Relaxed surfaces of Na3Zn2SbO6 (C2/m)

Miller indices refer to the conventional cell with roughly a = 5.3 Å, b = 9.3 Å, c = 5.7 Å, beta = 108.5°. A slab's termination, or an adsorbate's site, needn't be the most stable one. Unless it was free, the lattice is the bulk crystal's, which may come from another functional.

A (131) slab (15 Na, 30 O, 5 Sb and 10 Zn atoms), relaxed in r2SCAN:
60
Lattice="7.1317 0 0 3.1188 8.3736 0 0 0 24.1536" pbc="T T F"
Na 2.685 1.353 7.409
Na 8.441 4.046 7.427
Na 7.254 6.897 7.434
O 7.517 1.923 7.456
O 6.1 4.808 7.498
O 4.833 7.364 7.484
O 3.7 3.608 7.623
O 2.418 6.174 7.643
Zn 7.047 0.037 7.702
Zn 5.734 2.711 7.703
O 4.946 0.666 7.826
Sb 4.278 5.502 7.763
O 4.244 5.48 9.712
Sb 4.896 0.645 9.819
Na 7.868 2.041 9.784
O 5.5 2.57 9.799
Na 6.518 4.845 9.833
O 9.901 8.286 9.795
O 3.019 1.363 9.89
Zn 3.556 3.4 9.854
Zn 9.323 6.237 9.855
O 7.402 7.104 9.898
Na 5.103 7.67 9.908
O 1.609 4.206 10.054
O 4.871 0.631 11.841
O 3.433 3.469 12.012
Na 4.506 5.566 12.04
O 9.299 6.097 12.007
Na 0 0 12.077
Zn 2.895 1.393 12.082
O 0.951 2.277 12.147
Na 5.744 2.808 12.114
Sb 1.559 4.187 12.077
O 6.817 4.904 12.142
Zn 7.355 6.98 12.071
O 5.379 7.743 12.313
O 8.642 4.168 14.099
Na 5.148 0.704 14.246
O 2.848 1.27 14.256
Zn 0.928 2.137 14.298
Na 3.732 3.528 14.32
Zn 6.695 4.974 14.299
O 7.231 7.011 14.263
Sb 5.355 7.729 14.335
O 0.349 0.088 14.359
O 6.006 2.894 14.441
O 4.75 5.803 14.354
Na 2.382 6.333 14.37
O 5.304 7.708 16.327
Sb 5.973 2.872 16.39
O 7.832 2.199 16.511
O 6.551 4.765 16.53
Zn 4.517 5.663 16.451
Zn 3.203 8.336 16.451
O 5.417 1.009 16.669
Na 2.996 1.476 16.72
O 4.15 3.566 16.655
Na 1.809 4.328 16.727
O 2.733 6.45 16.698
Na 7.566 7.02 16.745

A (10-1) slab (15 Na, 30 O, 5 Sb and 10 Zn atoms), relaxed in r2SCAN:
60
Lattice="6.4275 0 0 0 9.2718 0 0 0 24.1888" pbc="T T F"
O 3.319 0 7.449
Na 1.5 1.53 7.411
Na 1.5 7.742 7.411
O 3.293 3.212 7.524
Na 1.41 4.636 7.523
O 3.293 6.06 7.524
O 5.975 3.191 7.63
O 5.975 6.08 7.63
Zn 4.561 1.488 7.699
Zn 4.561 7.783 7.699
O 6.17 0 7.845
Sb 4.62 4.636 7.786
O 4.697 4.636 9.731
Na 2.972 0 9.829
Sb 6.208 0 9.83
O 4.821 1.473 9.812
O 4.821 7.799 9.812
O 1.154 1.467 9.907
Na 2.924 2.992 9.857
Zn 6.208 3.064 9.877
Zn 6.208 6.208 9.877
Na 2.924 6.279 9.857
O 1.154 7.805 9.907
O 1.196 4.636 10.071
O 6.232 0 11.85
O 6.303 3.177 12.029
O 6.303 6.095 12.029
Zn 1.252 1.529 12.094
Na 4.466 1.604 12.094
Sb 1.252 4.636 12.094
Na 4.466 4.636 12.094
Zn 1.252 7.743 12.094
Na 4.466 7.667 12.094
O 2.628 3.177 12.16
O 2.628 6.095 12.16
O 2.699 0 12.339
O 1.308 4.636 14.118
O 1.35 1.467 14.282
Na 6.008 2.992 14.331
Zn 2.724 3.064 14.311
Zn 2.724 6.208 14.311
Na 6.008 6.279 14.331
O 1.35 7.805 14.282
Sb 2.724 0 14.359
Na 5.96 0 14.36
O 4.111 1.473 14.377
O 4.111 7.799 14.377
O 4.234 4.636 14.458
O 2.761 0 16.344
Sb 4.312 4.636 16.403
Zn 4.37 1.488 16.49
Zn 4.37 7.783 16.49
O 2.956 3.191 16.558
O 2.956 6.08 16.558
O 5.612 0 16.74
O 5.638 3.212 16.665
Na 1.094 4.636 16.666
O 5.638 6.06 16.665
Na 1.004 1.53 16.777
Na 1.004 7.742 16.777

A (010) slab (9 Na, 18 O, 3 Sb and 6 Zn atoms), relaxed in r2SCAN:
36
Lattice="5.3636 0 0 -1.796 5.3464 0 0 0 27.3233" pbc="T T F"
Na 0 0 7.316
O 3.448 1.656 7.581
O 0.12 3.69 7.581
Zn 1.784 2.673 7.748
Na 2.682 0 8.957
O 0.717 1.466 9.008
Sb -0.898 2.673 8.961
O 2.851 3.88 9.008
O 3.587 1.61 10.462
O -0.019 3.737 10.462
Na 0 0 10.644
Zn 1.784 2.673 10.608
Na 2.682 0 12.029
Zn -0.898 2.673 12.102
O 0.946 1.558 12.21
O 2.622 3.788 12.21
Na 0 0 13.662
O 3.462 1.576 13.662
Sb 1.784 2.673 13.662
O 0.106 3.77 13.662
O 0.946 1.558 15.113
O 2.622 3.788 15.113
Zn -0.898 2.673 15.221
Na 2.682 0 15.294
Na 0 0 16.68
Zn 1.784 2.673 16.716
O 3.587 1.61 16.861
O -0.019 3.737 16.861
O 0.717 1.466 18.315
O 2.851 3.88 18.315
Na 2.682 0 18.366
Sb -0.898 2.673 18.362
Zn 1.784 2.673 19.575
O 3.448 1.656 19.742
O 0.12 3.69 19.742
Na 0 0 20.007

A (11-1) slab (9 Na, 18 O, 3 Sb and 6 Zn atoms), relaxed in r2SCAN:
36
Lattice="5.3557 0 0 1.7864 6.1742 0 0 0 26.479" pbc="T T F"
O 5.14 3.24 7.474
Na 4.219 5.344 7.736
Zn 3.511 2.458 8.09
O 1.891 1.44 8.473
O 2.477 4.124 8.623
Sb 6.206 3.085 9.124
Na 1.862 6.167 9.316
O 4.609 2.06 9.834
O 5.347 4.771 9.883
Na 2.754 0.755 10.529
Zn 3.553 3.877 10.581
O 1.733 2.897 10.968
O 2.735 5.651 11.435
Na 5.32 1.58 11.944
Zn 6.249 4.625 11.866
O 4.413 3.721 12.529
O 3.472 0.188 12.688
Na 2.686 2.322 13.24
Sb 3.579 5.409 13.24
O 1.9 4.456 13.791
O 0.958 0.923 13.95
Na 5.407 3.065 14.536
Zn 4.478 0.019 14.613
O 4.423 5.168 15.044
O 3.638 1.747 15.511
Zn 1.818 0.767 15.898
Na 2.617 3.89 15.95
O 0.763 2.584 16.645
O 1.811 6.048 16.596
Na 5.296 4.652 17.163
Sb 4.521 1.559 17.355
O 2.895 0.52 17.856
O 3.481 3.204 18.006
Zn 1.86 2.186 18.389
Na 2.938 5.474 18.743
O 5.587 1.404 19.005
